Relaxed structures from a DFT study of P substituting for Ni at the coincidence interface of NiAl(110) with Ta-terminated WC-type TaN(0001)

They can include metastable forms and reference structures, such as a clean host or a free molecule. Learned potentials proposed many of the starting structures, and made any amorphous part.

A periodic cell (Al78N60Ni77PTa80), relaxed in r2SCAN with the first 66 atoms held:
296
Lattice="-8.5906 8.0993 0 -5.7271 -12.149 0 -0.0582 0.4346 23.472" pbc="T T T"
Ni -6.718 -8.091 0.208
Ni -8.602 -3.862 0.227
Ni -9.191 -7.837 0.317
Ni -6.102 -4.305 0.259
Ni -3.56 -4.176 0.258
Ni -12.082 -3.805 0.308
Ni -11.728 -0.152 0.332
Ni -0.564 -0.095 0.284
Ni -8.913 0.208 0.302
Ni -9.167 4.173 0.252
Ni -5.968 4.305 0.345
Al -4.942 -9.923 0.364
Al -4.818 -6.424 0.356
Al -10.448 -5.653 0.384
Al -2.179 -2.166 0.442
Al -10.343 -2.115 0.378
Al -7.555 -1.764 0.414
Al -1.997 1.885 0.4
Al -10.459 2.085 0.374
Al -7.443 2.376 0.408
Al -7.668 6.096 0.378
Al -4.993 -2.033 0.492
Ni -3.462 -0.178 0.512
Ni -6.156 0.343 0.475
Al -4.598 2.141 0.517
Al -7.687 -6.005 0.758
N -4.347 -6.405 20.047
N -5.057 -9.253 20.054
N -7.192 -7.238 20.104
N -9.377 -5.212 20.108
N -6.496 -4.389 20.088
N -3.619 -3.574 20.053
N -11.529 -3.186 20.069
N -8.662 -2.391 20.101
N -5.774 -1.571 20.094
N -2.891 -0.736 20.09
N -10.801 -0.348 20.075
N -7.946 0.446 20.101
N -5.075 1.257 20.11
N -2.199 2.089 20.079
N -10.095 2.502 20.054
N -7.24 3.281 20.074
N -4.354 4.089 20.077
N -9.35 5.323 20.077
N -6.504 6.116 20.08
N -8.64 8.171 20.066
Ta -6.258 -10.439 21.516
Ta -8.389 -8.433 21.543
Ta -5.473 -7.631 21.539
Ta -10.57 -6.49 21.504
Ta -4.807 -4.744 21.475
Ta -12.706 -4.4 21.525
Ta -6.971 -2.798 21.55
Ta -4.045 -1.955 21.532
Ta -12.017 -1.556 21.528
Ta -1.183 -1.141 21.531
Ta -9.159 -0.771 21.541
Ta -11.3 1.288 21.519
Ta -8.502 2.066 21.524
Ta -5.632 2.887 21.543
Ta -10.563 4.123 21.522
Ta -7.689 4.861 21.549
Ta -7.681 -5.612 21.599
Ta -9.924 -3.611 21.555
Ta -6.274 0.002 21.598
Ta -3.388 0.92 21.597
Ni -3.38 -6.092 2.345
Ni -11.926 -1.964 2.342
Ni -6.299 -10.099 2.406
Al -4.814 -8.107 2.395
Ni -11.881 -5.933 2.373
Al -13.403 -3.979 2.356
Al -4.807 -4.038 2.409
Al -1.966 -4.03 2.369
Al -10.44 -3.913 2.402
Ni -8.961 -1.916 2.428
Al -1.952 0.001 2.422
Al -10.434 0.064 2.372
Al -7.602 0.145 2.446
Ni -9.017 2.134 2.373
Al -7.599 4.19 2.369
Al -4.746 4.166 2.449
Ni -9.119 6.126 2.377
Al -7.69 -8.056 2.475
Ni -6.162 -6.058 2.54
Al -7.581 -3.953 2.467
Ni -3.456 -1.998 2.507
Ni -6.222 -1.911 2.541
Al -4.798 0.085 2.512
Ni -3.328 2.068 2.522
Ni -6.143 2.156 2.484
Ni -9.126 -5.977 2.576
Al -4.78 -10.037 4.394
Ni -11.933 -3.926 4.376
Ni -3.364 -3.942 4.414
Al -1.914 -1.95 4.439
Al -10.477 -1.933 4.412
Ni -11.908 0.073 4.39
Ni -9.043 0.1 4.449
Ni -0.489 0.063 4.407
Al -10.489 2.115 4.386
Ni -9.056 4.149 4.359
Ni -6.185 4.134 4.43
Al -7.622 6.17 4.398
Al -7.639 -10.041 4.48
Ni -9.089 -7.999 4.518
Ni -6.214 -8.009 4.467
Al -10.53 -5.965 4.514
Al -7.646 -5.988 4.522
Al -4.742 -6.003 4.465
Ni -9.053 -3.963 4.48
Ni -6.206 -3.998 4.487
Al -7.633 -1.939 4.52
Al -4.808 -1.937 4.53
Ni -6.211 0.108 4.524
Ni -3.353 0.067 4.5
Al -7.628 2.134 4.457
Al -4.764 2.117 4.517
Ni -6.197 -9.979 6.435
Al -4.737 -7.977 6.441
Ni -3.304 -5.934 6.423
Al -13.374 -3.931 6.395
Ni -11.924 -1.913 6.423
Al -10.491 0.102 6.425
Al -7.598 4.146 6.418
Al -10.474 4.166 6.401
Ni -9.035 6.167 6.441
Al -7.637 -7.974 6.517
Ni -6.194 -5.977 6.519
Ni -11.955 -5.94 6.5
Al -10.508 -3.953 6.468
Al -7.64 -3.949 6.54
Al -4.792 -3.933 6.466
Ni -9.078 -1.922 6.514
Ni -3.327 -1.913 6.486
Al -7.64 0.09 6.514
Al -4.764 0.104 6.548
Al -1.901 0.12 6.451
Ni -9.069 2.133 6.457
Ni -6.195 2.1 6.518
Ni -3.332 2.145 6.515
Al -4.791 4.155 6.537
Ni -9.089 -5.976 6.569
Ni -6.215 -1.911 6.57
Ni -12.028 -3.949 8.415
Ni -3.342 -3.932 8.36
Al -13.368 -1.871 8.431
Ni -11.857 0.087 8.445
Ni -0.474 0.19 8.397
Ni -8.996 4.167 8.365
Al -7.596 -9.919 8.525
Ni -6.13 -7.905 8.489
Al -4.711 -5.927 8.474
Al -10.518 -1.995 8.489
Al -1.847 -1.825 8.459
Ni -9.123 0.021 8.495
Ni -3.246 0.183 8.528
Al -10.474 2.12 8.476
Al -7.656 2.061 8.489
Al -7.652 6.168 8.52
Ni -9.046 -7.948 8.578
Al -10.573 -6.01 8.561
Al -7.613 -5.909 8.576
Ni -9.118 -3.978 8.562
Ni -6.149 -3.896 8.575
Al -7.659 -1.96 8.581
Al -4.703 -1.858 8.557
Ni -6.228 0.087 8.598
Al -4.734 2.13 8.568
Ni -6.247 4.081 8.561
Al -1.93 -3.747 10.155
Al -13.561 -3.94 10.431
Ni -12.001 -2.125 10.415
Ni -6.122 -9.716 10.503
Al -4.568 -7.92 10.464
Al -10.767 -4.126 10.479
Al -10.552 -0.116 10.534
Al -1.821 0.336 10.542
Al -7.666 3.83 10.529
Al -7.471 -7.708 10.555
Ni -5.94 -5.819 10.583
Ni -3.416 -5.747 10.558
Al -7.655 -4.022 10.577
Al -4.69 -3.619 10.555
Ni -6.302 -1.786 10.636
Al -4.664 0.003 10.566
Al -7.791 0.141 10.557
Ni -6.119 1.945 10.578
Ni -3.238 2.272 10.642
Al -4.759 4.154 10.571
Ni -9.223 -5.907 10.701
Ni -9.133 -2.091 10.659
Ni -2.921 -1.713 10.744
Ni -8.931 5.963 10.713
Ni -6.405 6.025 10.692
P -9.914 2.311 11.129
Ta -6.284 -10.523 12.843
Ta -11.991 -1.524 12.826
Ta -10.567 4.122 12.844
Ta -8.502 -8.467 12.907
Ta -5.652 -7.655 12.889
Ta -10.562 -6.409 12.9
Ta -7.688 -5.668 12.881
Ta -4.864 -4.882 12.917
Ta -12.644 -4.398 12.881
Ta -9.778 -3.572 12.893
Ta -6.983 -2.773 12.9
Ta -4.199 -1.99 12.872
Ta -1.253 -1.171 12.886
Ta -9.132 -0.737 12.929
Ta -6.286 0.061 12.892
Ta -3.426 0.845 12.893
Ta -11.288 1.254 12.933
Ta -8.332 2.085 12.9
Ta -5.565 2.9 12.892
Ta -7.675 4.975 12.948
N -5.083 -9.277 14.324
N -9.351 -5.21 14.349
N -6.513 -4.413 14.349
N -3.66 -3.595 14.324
N -11.491 -3.17 14.333
N -2.939 -0.77 14.333
N -2.225 2.064 14.338
N -10.075 2.483 14.345
N -9.368 5.325 14.345
N -8.647 8.145 14.335
N -7.246 -7.252 14.361
N -4.37 -6.445 14.364
N -8.645 -2.361 14.359
N -5.804 -1.565 14.357
N -10.795 -0.355 14.366
N -7.926 0.46 14.373
N -5.072 1.268 14.351
N -7.215 3.31 14.373
N -4.371 4.113 14.369
N -6.487 6.14 14.364
Ta -6.266 -10.48 15.754
Ta -8.418 -8.456 15.778
Ta -5.555 -7.65 15.767
Ta -10.558 -6.42 15.783
Ta -7.7 -5.617 15.779
Ta -4.837 -4.809 15.769
Ta -12.705 -4.392 15.763
Ta -9.841 -3.585 15.773
Ta -6.981 -2.782 15.781
Ta -4.121 -1.973 15.765
Ta -11.993 -1.567 15.754
Ta -1.258 -1.16 15.764
Ta -9.127 -0.751 15.788
Ta -6.265 0.056 15.783
Ta -3.404 0.86 15.774
Ta -11.278 1.269 15.779
Ta -8.413 2.085 15.782
Ta -5.55 2.89 15.783
Ta -10.563 4.106 15.756
Ta -7.698 4.919 15.786
N -5.071 -9.262 17.201
N -7.222 -7.235 17.221
N -4.358 -6.428 17.206
N -9.362 -5.21 17.223
N -6.509 -4.403 17.219
N -3.637 -3.585 17.203
N -11.512 -3.184 17.208
N -8.649 -2.377 17.225
N -5.786 -1.565 17.222
N -2.923 -0.752 17.214
N -10.799 -0.353 17.215
N -7.931 0.457 17.227
N -5.069 1.265 17.227
N -2.208 2.076 17.213
N -10.083 2.489 17.207
N -7.218 3.291 17.224
N -4.357 4.098 17.223
N -9.368 5.322 17.21
N -6.502 6.132 17.216
N -8.648 8.156 17.202
Ta -6.261 -10.468 18.644
Ta -5.547 -7.632 18.649
Ta -4.832 -4.797 18.639
Ta -12.706 -4.4 18.648
Ta -11.991 -1.563 18.646
Ta -11.276 1.275 18.647
Ta -10.557 4.115 18.641
Ta -8.41 -8.449 18.663
Ta -10.558 -6.429 18.659
Ta -7.695 -5.615 18.682
Ta -9.844 -3.593 18.665
Ta -6.982 -2.779 18.669
Ta -4.112 -1.959 18.657
Ta -1.248 -1.151 18.654
Ta -9.128 -0.76 18.667
Ta -6.262 0.05 18.68
Ta -3.398 0.867 18.674
Ta -8.414 2.075 18.659
Ta -5.549 2.879 18.669
Ta -7.696 4.915 18.659

A periodic cell (Al78N60Ni77PTa80), relaxed in r2SCAN with the first 66 atoms held:
296
Lattice="-8.5906 8.0993 0 -5.7271 -12.149 0 -0.0582 0.4346 23.472" pbc="T T T"
Ni -6.718 -8.091 0.208
Ni -8.602 -3.862 0.227
Ni -9.191 -7.837 0.317
Ni -6.102 -4.305 0.259
Ni -3.56 -4.176 0.258
Ni -12.082 -3.805 0.308
Ni -11.728 -0.152 0.332
Ni -0.564 -0.095 0.284
Ni -8.913 0.208 0.302
Ni -9.167 4.173 0.252
Ni -5.968 4.305 0.345
Al -4.942 -9.923 0.364
Al -4.818 -6.424 0.356
Al -10.448 -5.653 0.384
Al -2.179 -2.166 0.442
Al -10.343 -2.115 0.378
Al -7.555 -1.764 0.414
Al -1.997 1.885 0.4
Al -10.459 2.085 0.374
Al -7.443 2.376 0.408
Al -7.668 6.096 0.378
Al -4.993 -2.033 0.492
Ni -3.462 -0.178 0.512
Ni -6.156 0.343 0.475
Al -4.598 2.141 0.517
Al -7.687 -6.005 0.758
N -4.347 -6.405 20.047
N -5.057 -9.253 20.054
N -7.192 -7.238 20.104
N -9.377 -5.212 20.108
N -6.496 -4.389 20.088
N -3.619 -3.574 20.053
N -11.529 -3.186 20.069
N -8.662 -2.391 20.101
N -5.774 -1.571 20.094
N -2.891 -0.736 20.09
N -10.801 -0.348 20.075
N -7.946 0.446 20.101
N -5.075 1.257 20.11
N -2.199 2.089 20.079
N -10.095 2.502 20.054
N -7.24 3.281 20.074
N -4.354 4.089 20.077
N -9.35 5.323 20.077
N -6.504 6.116 20.08
N -8.64 8.171 20.066
Ta -6.258 -10.439 21.516
Ta -8.389 -8.433 21.543
Ta -5.473 -7.631 21.539
Ta -10.57 -6.49 21.504
Ta -4.807 -4.744 21.475
Ta -12.706 -4.4 21.525
Ta -6.971 -2.798 21.55
Ta -4.045 -1.955 21.532
Ta -12.017 -1.556 21.528
Ta -1.183 -1.141 21.531
Ta -9.159 -0.771 21.541
Ta -11.3 1.288 21.519
Ta -8.502 2.066 21.524
Ta -5.632 2.887 21.543
Ta -10.563 4.123 21.522
Ta -7.689 4.861 21.549
Ta -7.681 -5.612 21.599
Ta -9.924 -3.611 21.555
Ta -6.274 0.002 21.598
Ta -3.388 0.92 21.597
Ni -3.365 -6.103 2.342
Ni -11.916 -1.974 2.337
Ni -6.288 -10.117 2.408
Al -4.798 -8.12 2.392
Ni -11.873 -5.944 2.374
Al -4.79 -4.05 2.409
Al -13.397 -3.995 2.356
Al -1.954 -4.042 2.373
Al -10.428 -3.925 2.391
Ni -8.948 -1.934 2.428
Al -1.944 -0.013 2.429
Al -10.421 0.05 2.368
Ni -9.009 2.119 2.375
Al -7.593 4.177 2.377
Ni -9.114 6.11 2.382
Al -7.678 -8.073 2.468
Ni -6.142 -6.07 2.523
Al -7.563 -3.965 2.457
Ni -3.445 -2.011 2.511
Ni -6.207 -1.926 2.54
Al -7.59 0.131 2.451
Al -4.79 0.072 2.523
Ni -6.138 2.144 2.494
Ni -3.32 2.053 2.525
Al -4.74 4.149 2.451
Ni -9.119 -5.992 2.575
Ni -6.189 -8.045 4.449
Ni -11.912 -3.964 4.362
Ni -3.344 -3.97 4.427
Al -13.348 -1.974 4.391
Al -10.457 -1.967 4.405
Ni -11.883 0.029 4.381
Ni -0.467 0.035 4.418
Ni -9.033 0.074 4.447
Al -10.481 2.087 4.393
Ni -9.049 4.118 4.377
Ni -6.171 4.1 4.444
Al -7.606 6.135 4.399
Al -7.614 -10.076 4.49
Ni -9.061 -8.032 4.505
Al -10.513 -6.004 4.508
Al -7.61 -6.024 4.499
Al -4.721 -6.038 4.454
Ni -9.029 -3.997 4.455
Ni -6.183 -4.021 4.473
Al -7.615 -1.962 4.515
Al -4.793 -1.96 4.538
Al -1.901 -1.979 4.45
Ni -3.333 0.039 4.518
Al -7.621 2.104 4.466
Al -4.744 2.083 4.529
Ni -6.2 0.091 4.554
Al -4.704 -8.039 6.418
Ni -3.31 -5.976 6.434
Al -13.33 -3.993 6.399
Al -10.465 -4.014 6.44
Ni -11.886 -1.997 6.425
Al -10.475 0.06 6.428
Al -10.461 4.123 6.436
Al -7.586 4.087 6.434
Ni -9.005 6.127 6.435
Ni -6.141 -10.047 6.454
Al -7.591 -8.041 6.507
Ni -11.923 -6.021 6.508
Ni -9.028 -6.037 6.515
Ni -6.158 -6.032 6.504
Al -7.616 -3.996 6.522
Al -4.781 -3.971 6.461
Ni -9.059 -1.983 6.49
Ni -3.31 -1.964 6.505
Al -7.645 0.05 6.535
Al -1.863 0.064 6.469
Ni -6.18 2.041 6.544
Ni -9.069 2.101 6.465
Ni -3.287 2.091 6.534
Al -4.752 4.082 6.518
Ni -6.213 -1.951 6.573
Al -4.74 0.055 6.567
Ni -11.925 -4.007 8.396
Ni -3.377 -3.931 8.393
Ni -11.865 0.06 8.422
Ni -0.404 0.058 8.419
Ni -8.943 4.093 8.414
Al -7.525 -10.013 8.531
Ni -6.054 -8.006 8.461
Al -10.481 -6.107 8.485
Al -7.559 -5.99 8.539
Al -4.718 -5.963 8.493
Ni -9.09 -4.047 8.543
Al -13.27 -1.955 8.462
Al -10.475 -2.025 8.492
Al -1.803 -1.941 8.472
Ni -9.143 0.027 8.522
Ni -3.184 0.08 8.548
Al -7.677 2.007 8.517
Al -10.522 2.086 8.468
Ni -6.192 3.929 8.528
Al -7.571 6.082 8.521
Ni -9.02 -8.045 8.561
Ni -6.148 -3.931 8.553
Al -7.661 -1.97 8.579
Al -4.717 -1.884 8.563
Ni -6.224 0.068 8.62
Al -4.667 2.034 8.573
Al -10.496 4.125 10.19
Al -13.52 -3.895 10.423
Ni -6.02 -9.789 10.498
Al -4.546 -7.95 10.472
Al -7.389 -7.859 10.525
Al -10.656 -4.346 10.463
Ni -11.806 -2.314 10.517
Al -10.569 -0.155 10.543
Ni -8.937 -6.032 10.612
Ni -6.031 -5.846 10.581
Ni -3.49 -5.752 10.621
Al -7.626 -4.001 10.561
Al -4.729 -3.623 10.566
Al -4.63 -0.069 10.575
Al -7.813 0.23 10.589
Al -1.795 0.231 10.558
Ni -6 1.938 10.597
Al -7.734 3.652 10.593
Al -4.688 4.123 10.552
Ni -8.96 5.908 10.638
Ni -9.099 -2.101 10.661
Ni -2.912 -1.861 10.682
Ni -6.358 -1.754 10.653
Ni -3.151 2.213 10.66
Ni -9.631 2.011 10.778
P -6.736 6.051 11.082
Ta -6.316 -10.522 12.843
Ta -12.025 -1.491 12.833
Ta -10.58 4.108 12.827
Ta -8.514 -8.44 12.902
Ta -5.643 -7.642 12.893
Ta -10.583 -6.391 12.863
Ta -7.7 -5.656 12.877
Ta -4.872 -4.868 12.922
Ta -12.694 -4.359 12.917
Ta -9.815 -3.54 12.876
Ta -7 -2.77 12.904
Ta -4.204 -1.988 12.866
Ta -1.277 -1.199 12.91
Ta -9.131 -0.714 12.904
Ta -6.282 0.071 12.896
Ta -3.437 0.861 12.889
Ta -11.276 1.28 12.872
Ta -8.349 2.08 12.898
Ta -5.591 2.923 12.907
Ta -7.739 4.925 13.009
N -5.103 -9.266 14.328
N -9.37 -5.197 14.331
N -3.671 -3.593 14.319
N -11.505 -3.155 14.331
N -2.949 -0.766 14.331
N -10.811 -0.341 14.341
N -2.24 2.078 14.336
N -10.077 2.476 14.322
N -8.668 8.15 14.348
N -7.256 -7.242 14.359
N -4.374 -6.438 14.35
N -6.523 -4.406 14.351
N -8.658 -2.355 14.351
N -5.811 -1.563 14.356
N -7.93 0.465 14.373
N -5.081 1.283 14.351
N -7.22 3.302 14.403
N -4.383 4.13 14.362
N -9.395 5.326 14.371
N -6.51 6.146 14.375
Ta -6.278 -10.472 15.757
Ta -8.428 -8.446 15.776
Ta -5.565 -7.643 15.764
Ta -10.57 -6.41 15.776
Ta -7.711 -5.61 15.776
Ta -4.846 -4.805 15.767
Ta -12.716 -4.386 15.777
Ta -9.852 -3.579 15.765
Ta -6.991 -2.778 15.78
Ta -4.13 -1.969 15.764
Ta -12.003 -1.558 15.752
Ta -1.27 -1.154 15.775
Ta -9.137 -0.748 15.777
Ta -6.272 0.06 15.783
Ta -3.413 0.867 15.774
Ta -11.286 1.272 15.758
Ta -8.421 2.085 15.783
Ta -5.557 2.897 15.789
Ta -10.574 4.104 15.75
Ta -7.708 4.923 15.81
N -5.078 -9.257 17.201
N -7.228 -7.229 17.219
N -4.363 -6.425 17.201
N -9.37 -5.205 17.22
N -6.516 -4.4 17.218
N -3.643 -3.583 17.2
N -11.517 -3.178 17.209
N -8.657 -2.373 17.22
N -5.792 -1.563 17.221
N -2.93 -0.748 17.216
N -10.804 -0.348 17.207
N -7.938 0.458 17.225
N -5.075 1.269 17.228
N -2.215 2.082 17.213
N -10.091 2.489 17.203
N -7.224 3.292 17.232
N -4.363 4.105 17.222
N -9.379 5.324 17.216
N -6.505 6.137 17.222
N -8.657 8.161 17.209
Ta -6.265 -10.465 18.646
Ta -5.55 -7.63 18.648
Ta -4.836 -4.796 18.637
Ta -11.994 -1.56 18.645
Ta -11.279 1.276 18.642
Ta -10.561 4.115 18.64
Ta -8.413 -8.446 18.663
Ta -10.561 -6.426 18.658
Ta -7.699 -5.612 18.68
Ta -12.709 -4.397 18.652
Ta -9.847 -3.591 18.663
Ta -6.986 -2.778 18.668
Ta -4.115 -1.958 18.657
Ta -1.252 -1.149 18.657
Ta -9.132 -0.758 18.663
Ta -6.265 0.051 18.68
Ta -3.401 0.869 18.674
Ta -8.418 2.075 18.659
Ta -5.552 2.881 18.671
Ta -7.7 4.916 18.665

A periodic cell (Al78N60Ni77PTa80), relaxed in r2SCAN with the first 66 atoms held:
296
Lattice="-8.5906 8.0993 0 -5.7271 -12.149 0 -0.0582 0.4346 23.472" pbc="T T T"
Ni -6.718 -8.091 0.208
Ni -8.602 -3.862 0.227
Ni -9.191 -7.837 0.317
Ni -6.102 -4.305 0.259
Ni -3.56 -4.176 0.258
Ni -12.082 -3.805 0.308
Ni -11.728 -0.152 0.332
Ni -0.564 -0.095 0.284
Ni -8.913 0.208 0.302
Ni -9.167 4.173 0.252
Ni -5.968 4.305 0.345
Al -4.942 -9.923 0.364
Al -4.818 -6.424 0.356
Al -10.448 -5.653 0.384
Al -2.179 -2.166 0.442
Al -10.343 -2.115 0.378
Al -7.555 -1.764 0.414
Al -1.997 1.885 0.4
Al -10.459 2.085 0.374
Al -7.443 2.376 0.408
Al -7.668 6.096 0.378
Al -4.993 -2.033 0.492
Ni -3.462 -0.178 0.512
Ni -6.156 0.343 0.475
Al -4.598 2.141 0.517
Al -7.687 -6.005 0.758
N -4.347 -6.405 20.047
N -5.057 -9.253 20.054
N -7.192 -7.238 20.104
N -9.377 -5.212 20.108
N -6.496 -4.389 20.088
N -3.619 -3.574 20.053
N -11.529 -3.186 20.069
N -8.662 -2.391 20.101
N -5.774 -1.571 20.094
N -2.891 -0.736 20.09
N -10.801 -0.348 20.075
N -7.946 0.446 20.101
N -5.075 1.257 20.11
N -2.199 2.089 20.079
N -10.095 2.502 20.054
N -7.24 3.281 20.074
N -4.354 4.089 20.077
N -9.35 5.323 20.077
N -6.504 6.116 20.08
N -8.64 8.171 20.066
Ta -6.258 -10.439 21.516
Ta -8.389 -8.433 21.543
Ta -5.473 -7.631 21.539
Ta -10.57 -6.49 21.504
Ta -4.807 -4.744 21.475
Ta -12.706 -4.4 21.525
Ta -6.971 -2.798 21.55
Ta -4.045 -1.955 21.532
Ta -12.017 -1.556 21.528
Ta -1.183 -1.141 21.531
Ta -9.159 -0.771 21.541
Ta -11.3 1.288 21.519
Ta -8.502 2.066 21.524
Ta -5.632 2.887 21.543
Ta -10.563 4.123 21.522
Ta -7.689 4.861 21.549
Ta -7.681 -5.612 21.599
Ta -9.924 -3.611 21.555
Ta -6.274 0.002 21.598
Ta -3.388 0.92 21.597
Ni -3.385 -6.114 2.343
Ni -11.935 -1.977 2.342
Ni -6.307 -10.121 2.409
Al -4.828 -8.125 2.393
Ni -11.891 -5.952 2.38
Al -4.82 -4.064 2.407
Al -13.412 -4 2.36
Al -1.974 -4.049 2.368
Al -10.46 -3.931 2.402
Ni -8.975 -1.937 2.43
Al -10.44 0.045 2.37
Al -1.961 -0.022 2.43
Al -7.614 0.121 2.445
Ni -9.023 2.116 2.371
Al -7.61 4.172 2.373
Ni -9.125 6.105 2.382
Al -7.714 -8.085 2.467
Ni -6.176 -6.08 2.534
Al -7.603 -3.981 2.47
Ni -3.468 -2.022 2.507
Ni -6.239 -1.949 2.535
Al -4.816 0.054 2.515
Ni -3.348 2.033 2.528
Ni -6.16 2.131 2.492
Al -4.763 4.137 2.456
Ni -9.149 -6 2.573
Ni -6.24 -8.069 4.447
Ni -11.951 -3.976 4.393
Ni -3.38 -3.993 4.41
Al -13.385 -1.986 4.396
Al -10.498 -1.982 4.411
Al -1.936 -1.998 4.443
Ni -11.918 0.028 4.38
Ni -0.499 0.017 4.422
Al -10.508 2.07 4.387
Ni -9.074 4.101 4.363
Ni -6.213 4.088 4.445
Al -7.642 6.123 4.408
Al -7.66 -10.095 4.484
Ni -9.114 -8.054 4.523
Al -4.764 -6.057 4.457
Al -10.551 -6.021 4.522
Al -7.666 -6.045 4.515
Ni -9.084 -4.02 4.48
Ni -6.233 -4.046 4.479
Al -7.664 -1.988 4.511
Al -4.829 -1.987 4.529
Ni -3.381 0.018 4.507
Ni -9.065 0.052 4.451
Ni -6.248 0.06 4.527
Al -7.652 2.087 4.464
Al -4.796 2.067 4.529
Ni -6.209 -10.079 6.446
Al -4.761 -8.066 6.414
Ni -3.349 -6.003 6.429
Al -13.393 -4.017 6.423
Al -4.829 -4.003 6.444
Ni -11.936 -2.009 6.419
Al -10.518 0.026 6.43
Al -10.507 4.085 6.405
Al -7.64 4.074 6.441
Ni -9.075 6.104 6.442
Al -7.655 -8.053 6.503
Ni -6.214 -6.055 6.508
Ni -11.983 -6.03 6.517
Al -10.534 -4.037 6.485
Al -7.673 -4.025 6.535
Ni -9.114 -2.01 6.503
Ni -6.276 -1.983 6.54
Ni -3.349 -1.982 6.505
Al -7.686 0.024 6.539
Al -4.81 0.04 6.531
Al -1.926 0.045 6.45
Ni -6.248 2.03 6.549
Ni -9.098 2.053 6.453
Ni -3.365 2.064 6.524
Al -4.822 4.08 6.548
Ni -9.103 -6.052 6.568
Ni -3.418 -4.01 8.355
Al -13.372 -2.007 8.438
Ni -11.929 -0.042 8.415
Ni -0.545 0.073 8.429
Al -10.564 1.982 8.447
Ni -9.061 4.081 8.375
Al -7.624 -10.006 8.498
Ni -6.136 -8.025 8.452
Al -4.752 -6.026 8.486
Ni -12.042 -4.077 8.46
Al -10.549 -2.091 8.518
Al -1.929 -1.965 8.505
Al -4.797 -1.929 8.488
Ni -9.185 -0.042 8.535
Ni -3.299 0.114 8.495
Al -7.734 1.988 8.55
Al -7.704 6.062 8.529
Ni -9.062 -8.038 8.569
Al -10.585 -6.106 8.569
Al -7.624 -6 8.566
Ni -9.14 -4.065 8.569
Ni -6.186 -3.974 8.553
Al -7.701 -2.01 8.576
Ni -6.232 0.04 8.608
Al -4.768 2.075 8.568
Ni -6.296 3.999 8.593
Al -10.511 3.908 10.151
Ni -6.149 -9.853 10.449
Al -4.614 -8.042 10.44
Al -13.604 -4.086 10.448
Al -7.453 -7.839 10.524
Al -10.752 -4.275 10.523
Al -4.765 -3.697 10.52
Ni -12.02 -2.28 10.483
Al -1.88 0.25 10.532
Ni -6.026 -5.892 10.57
Al -7.671 -4.051 10.569
Ni -6.314 -1.808 10.616
Al -10.62 -0.21 10.552
Al -4.654 -0.057 10.557
Al -7.813 0.147 10.583
Ni -6.072 1.892 10.607
Ni -3.234 2.208 10.639
Al -7.719 3.693 10.592
Al -4.767 4.108 10.576
Ni -9.105 -6.02 10.69
Ni -3.528 -5.845 10.674
Ni -9.127 -2.139 10.662
Ni -8.997 5.795 10.7
Ni -6.473 5.937 10.694
Ni -9.595 1.898 10.772
P -2.579 -2.128 11.053
Ta -6.276 -10.52 12.835
Ta -11.982 -1.506 12.841
Ta -10.525 4.12 12.833
Ta -8.497 -8.453 12.905
Ta -5.612 -7.63 12.88
Ta -10.55 -6.403 12.895
Ta -7.673 -5.663 12.884
Ta -4.853 -4.866 12.917
Ta -12.624 -4.375 12.895
Ta -9.768 -3.554 12.894
Ta -6.976 -2.772 12.895
Ta -4.187 -1.994 12.862
Ta -1.212 -1.135 12.941
Ta -9.111 -0.713 12.905
Ta -6.256 0.062 12.894
Ta -3.425 0.887 12.903
Ta -11.239 1.274 12.884
Ta -8.316 2.085 12.887
Ta -5.562 2.908 12.909
Ta -7.651 4.981 12.948
N -5.072 -9.264 14.321
N -4.344 -6.435 14.346
N -9.34 -5.2 14.346
N -3.633 -3.592 14.314
N -11.474 -3.158 14.338
N -2.917 -0.756 14.339
N -10.782 -0.338 14.348
N -2.21 2.077 14.348
N -10.051 2.486 14.316
N -7.232 -7.244 14.358
N -6.501 -4.407 14.35
N -8.63 -2.356 14.357
N -5.791 -1.564 14.357
N -7.904 0.47 14.366
N -5.063 1.278 14.364
N -7.199 3.32 14.378
N -4.359 4.127 14.373
N -9.345 5.333 14.355
N -6.47 6.15 14.37
N -8.619 8.167 14.352
Ta -10.547 4.11 15.747
Ta -6.254 -10.467 15.756
Ta -8.407 -8.448 15.779
Ta -5.543 -7.641 15.76
Ta -10.546 -6.41 15.784
Ta -7.688 -5.61 15.779
Ta -4.824 -4.803 15.765
Ta -12.69 -4.383 15.77
Ta -9.828 -3.577 15.774
Ta -6.97 -2.778 15.78
Ta -4.107 -1.967 15.764
Ta -11.98 -1.555 15.753
Ta -1.243 -1.151 15.78
Ta -9.115 -0.744 15.778
Ta -6.253 0.061 15.783
Ta -3.392 0.868 15.78
Ta -11.265 1.277 15.759
Ta -8.399 2.091 15.774
Ta -5.539 2.898 15.789
Ta -7.684 4.927 15.791
N -5.062 -9.254 17.2
N -7.213 -7.229 17.22
N -4.348 -6.423 17.2
N -9.353 -5.204 17.225
N -6.5 -4.399 17.219
N -3.628 -3.581 17.198
N -11.502 -3.176 17.21
N -8.641 -2.371 17.223
N -5.777 -1.562 17.221
N -2.915 -0.749 17.217
N -10.789 -0.346 17.207
N -7.923 0.461 17.223
N -5.062 1.269 17.231
N -2.2 2.082 17.216
N -10.074 2.493 17.2
N -7.211 3.295 17.226
N -4.348 4.104 17.225
N -9.36 5.325 17.211
N -6.492 6.138 17.22
N -8.638 8.164 17.208
Ta -6.257 -10.464 18.645
Ta -5.542 -7.629 18.647
Ta -4.827 -4.795 18.637
Ta -11.986 -1.558 18.645
Ta -11.271 1.278 18.641
Ta -10.552 4.116 18.639
Ta -8.405 -8.446 18.664
Ta -10.554 -6.426 18.66
Ta -7.69 -5.612 18.682
Ta -12.701 -4.396 18.651
Ta -9.839 -3.59 18.666
Ta -6.978 -2.777 18.668
Ta -4.107 -1.957 18.657
Ta -1.244 -1.148 18.657
Ta -9.124 -0.757 18.663
Ta -6.258 0.052 18.679
Ta -3.394 0.87 18.675
Ta -8.411 2.077 18.657
Ta -5.545 2.882 18.671
Ta -7.692 4.917 18.661
